Relaxed surfaces of AgAl2F7 (Imma)

Miller indices refer to the conventional cell with roughly a = 6.8 Å, b = 9.6 Å, c = 7.2 Å. A slab's termination, or an adsorbate's site, needn't be the most stable one. Unless it was free, the lattice is the bulk crystal's, which may come from another functional.

A (010) slab (6 Ag, 12 Al and 42 F atoms), relaxed in r2SCAN:
60
Lattice="6.8659 0 0 0 7.3119 0 0 0 30.5833" pbc="T T F"
F 0 4.16 6.562
Al 0 3.801 8.147
F 0 2.184 8.609
F 1.34 4.434 9.026
F 5.526 4.434 9.026
F 2.03 6.878 9.381
F 4.835 6.878 9.381
Ag 1.648 1.582 10.392
Ag 5.217 1.582 10.392
F 3.433 4.93 10.408
Al 1.748 5.577 10.474
Al 5.118 5.577 10.474
F 0 6.027 10.568
F 1.313 4.155 11.554
F 5.553 4.155 11.554
F 2.127 6.606 11.9
F 4.739 6.606 11.9
F 3.433 1.478 11.964
F 0 2.062 12.065
Al 0 3.665 12.771
Al 3.433 0.014 12.953
F 0 5.268 13.461
F 3.433 5.858 13.904
F 2.133 0.733 14.034
F 4.733 0.733 14.034
F 1.289 3.157 14.006
F 5.577 3.157 14.006
F 0 1.355 15.292
Al 1.717 1.958 15.292
Al 5.149 1.958 15.292
F 3.433 2.554 15.292
Ag 1.513 5.621 15.292
Ag 5.353 5.621 15.292
F 2.133 0.733 16.549
F 4.733 0.733 16.549
F 1.289 3.157 16.577
F 5.577 3.157 16.577
F 3.433 5.858 16.679
F 0 5.268 17.123
Al 3.433 0.014 17.63
Al 0 3.665 17.812
F 0 2.062 18.519
F 3.433 1.478 18.619
F 2.127 6.606 18.683
F 4.739 6.606 18.683
F 1.313 4.155 19.029
F 5.553 4.155 19.029
F 0 6.027 20.015
Al 1.748 5.577 20.109
Al 5.118 5.577 20.109
Ag 1.648 1.582 20.191
Ag 5.217 1.582 20.191
F 3.433 4.93 20.175
F 2.03 6.878 21.202
F 4.835 6.878 21.202
F 1.34 4.434 21.557
F 5.526 4.434 21.557
F 0 2.184 21.974
Al 0 3.801 22.436
F 0 4.16 24.021

A (110) slab (8 Ag, 16 Al and 56 F atoms), relaxed in r2SCAN with the first 34 atoms held:
80
Lattice="6.984 0 0 -0.6714 12.4601 0 0 0 25.6162" pbc="T T F"
F 5.033 0.625 10.944
F 1.205 6.855 10.944
F 6.679 4.811 11.016
F 2.851 11.041 11.016
Ag 6.867 2.073 11.406
Al 1.461 5.189 11.406
Al 4.953 5.189 11.406
Ag 3.039 8.304 11.406
Al 1.125 11.419 11.406
Al 4.617 11.419 11.406
F 3.227 5.566 11.796
F -0.601 11.796 11.796
F 1.717 3.522 11.868
F 4.873 9.752 11.868
F 4.918 3.729 12.475
F 1.091 9.959 12.475
F 5.488 6.209 12.808
F 1.661 12.439 12.808
F 0.974 5.597 13.141
F 4.13 11.827 13.141
F 6.433 2.129 13.748
F 2.606 8.359 13.748
F 3.928 1.705 13.82
F 0.1 7.935 13.82
Ag 1.57 3.11 14.21
Al 5.062 3.11 14.21
Al 6.64 6.225 14.21
Al 1.235 9.34 14.21
Ag 4.727 9.34 14.21
Al 2.813 12.455 14.21
F 6.197 4.515 14.6
F 2.369 10.745 14.6
F 3.691 4.092 14.672
F -0.136 10.322 14.672
F 2.96 3.87 7.095
F 5.267 10.351 7.271
F 2.852 0.459 7.667
F 0.83 9.781 7.676
Ag 3.056 10.757 7.679
F 6.137 6.618 7.759
F 3.781 5.879 8.345
F -0.083 12.166 8.328
Ag 1.243 7.512 8.472
Al 6.42 10.432 8.559
Al 1.711 1.097 8.742
Al 3.207 4.143 8.703
Al 4.9 7.275 8.706
F 3.511 8.301 8.66
F 0.419 2.171 8.914
F 5.955 8.68 9.102
F 2.881 2.461 9.179
F 1.884 4.816 9.649
F 5.087 10.984 9.697
F 4.471 4.191 9.976
F 0.586 10.418 10.04
F 1.918 0.432 10.374
F 5.021 6.688 10.38
F 2.121 0.584 15.236
F 5.288 6.822 15.249
F 0.815 6.249 15.572
F 3.931 12.415 15.638
F 1.289 8.718 15.895
F 5.213 2.565 15.981
F 6.864 0.687 16.395
F 3.112 7.162 16.468
F 1.316 2.687 16.822
Al 1.607 1.009 16.875
Al 5.161 1.068 16.9
Al 4.842 7.283 16.913
F 4.79 9.006 16.862
Ag 3.067 4.339 17.147
Al 1.387 7.276 17.086
F 3.383 1.385 17.245
F 6.562 7.439 17.394
Ag -0.022 10.057 17.649
F 4.693 5.879 17.854
F 0.936 12.165 17.936
F 1.548 5.818 17.979
F 1.668 8.468 18.302
F 5.53 0.869 18.494

A (101) slab (6 Ag, 12 Al and 42 F atoms), relaxed in r2SCAN with the first 25 atoms held:
60
Lattice="6.984 0 0 0.2186 6.9805 0 0 0 29.4155" pbc="T T F"
F 3.011 6.303 11.911
F 3.501 1.771 12.205
F 5.481 6.934 12.205
F 0.996 2.08 12.502
F 5.712 4.42 12.502
F 2.511 4.056 13.031
F 0.75 5.873 13.031
Al 2.367 2.294 13.566
Ag 5.859 2.294 13.566
Al 2.476 5.784 13.566
Al 5.968 5.784 13.566
F 2.222 0.531 14.102
F 4.202 5.695 14.102
F 6.005 0.167 14.63
F 3.737 2.507 14.63
F 1.232 2.817 14.927
F 6.455 4.633 14.927
F 1.941 5.265 15.221
Ag 4.171 0.658 16.069
Al 0.788 4.149 16.069
F 6.62 3.032 16.917
F 2.106 3.664 17.21
F 0.345 5.48 17.21
F 2.337 1.15 17.508
F 4.823 5.79 17.508
F 1.891 3.279 7.116
F 4.94 5.252 7.222
F 2.122 0.698 7.453
Ag 2.437 5.43 7.522
F 4.142 2.263 7.98
F 5.719 0.402 8.143
Al 2.291 2.151 8.379
Al 5.765 5.621 8.628
Al 5.671 2.066 8.782
F 0.428 2.057 8.872
F 5.692 3.817 9.133
F 0.403 5.605 9.133
F 2.49 3.435 9.567
F 2.765 0.964 9.85
F 4.705 6.079 9.955
F 5.197 1.574 10.378
Ag 0.747 4.017 10.99
Al 3.923 0.445 11.077
F 6.12 0.761 18.022
F 4.335 2.603 18.021
Ag 2.693 5.994 18.463
Al 2.568 2.526 18.576
Al 6.072 2.501 18.576
Al 6.206 5.978 18.576
F 0.817 2.417 19.096
F 6.043 4.231 19.096
F 2.827 3.904 19.631
F 0.607 6.193 19.632
F 3.037 1.438 19.982
F 5.132 6.48 19.982
F 5.489 1.937 20.16
Al 4.316 0.798 21.052
Ag 1.84 5.166 21.341
F 3.398 6.683 21.78
F 4.927 1.381 22.479

A (211) slab (8 Ag, 16 Al and 56 F atoms), relaxed in r2SCAN with the first 35 atoms held:
80
Lattice="6.984 0 0 -2.9377 11.8039 0 0 0 26.8722" pbc="T T F"
Ag 2.031 1.901 11.033
Al 5.523 1.901 11.033
Ag 0.562 7.803 11.033
F 2.627 4.597 11.273
F 5.097 5.294 11.271
F -0.09 2.545 11.906
F 4.388 2.952 12.044
F 0.75 10.398 11.99
F -1.272 8.858 12.128
F 5.379 0.532 12.265
Al 3.945 4.642 12.513
Al -1.016 10.544 12.513
Al 2.476 10.544 12.513
F 2.511 8.752 12.761
F 2.178 0.426 12.898
F 3.501 6.332 12.982
F 4.202 10.691 13.036
F 0.996 6.739 13.12
F 2.792 3.99 13.754
F 5.262 4.687 13.752
Ag 0.343 1.481 13.993
Ag -1.125 7.383 13.993
Al 2.367 7.383 13.993
F -0.529 10.079 14.233
F 1.941 10.776 14.231
F 3.737 8.027 14.866
F 0.531 4.076 14.95
F 1.232 8.434 15.004
F 5.493 2.536 15.088
F 2.222 6.014 15.225
Al 2.257 4.222 15.473
Al 5.749 4.222 15.473
Al 0.788 10.124 15.473
F 2.292 2.43 15.72
F -0.979 5.908 15.858
F 3.994 7.5 7.236
F -0.174 8.253 7.57
F -1.039 5.783 7.977
Ag 2.022 8.824 7.973
Al -1.636 7.706 8.199
Ag 1.642 1.913 8.291
F 2.899 10.833 8.317
F -1.644 11.641 8.336
F 1.737 4.063 8.44
F -2.205 9.239 8.967
F 3.885 5.021 9.138
F 2.216 6.885 9.531
Al 4.186 10.929 9.484
Al 5.647 5.143 9.612
F 5.779 3.373 9.712
Al 2.178 5.185 9.659
F -1.508 7.057 9.815
F 6.626 0.87 9.995
F 4.098 1.441 10.121
F 0.415 5.287 10.124
F 3.047 10.283 10.781
F -1.505 11.002 10.775
F 3.983 4.37 15.955
F 0.308 11.756 15.997
F 0.764 0.492 16.174
F 2.169 10.115 16.632
F -0.336 9.366 16.659
Al 2.166 1.137 17.046
F -0.813 3.692 17.194
F 1.776 4.501 17.198
Ag 5.752 1.086 17.467
F 4.448 9.756 17.658
F 3.598 1.733 17.787
F 1.047 2.236 17.958
Ag 4.898 6.762 18.161
Al 2.709 9.685 18.274
Al -0.838 9.809 18.306
F -0.877 11.553 18.295
Al 0.503 4.059 18.363
F -0.127 5.659 18.529
F 2.892 8.022 18.537
F 0.921 9.73 18.739
F 2.984 11.112 19.128
F -1.249 8.681 19.472
F 0.664 3.669 19.954
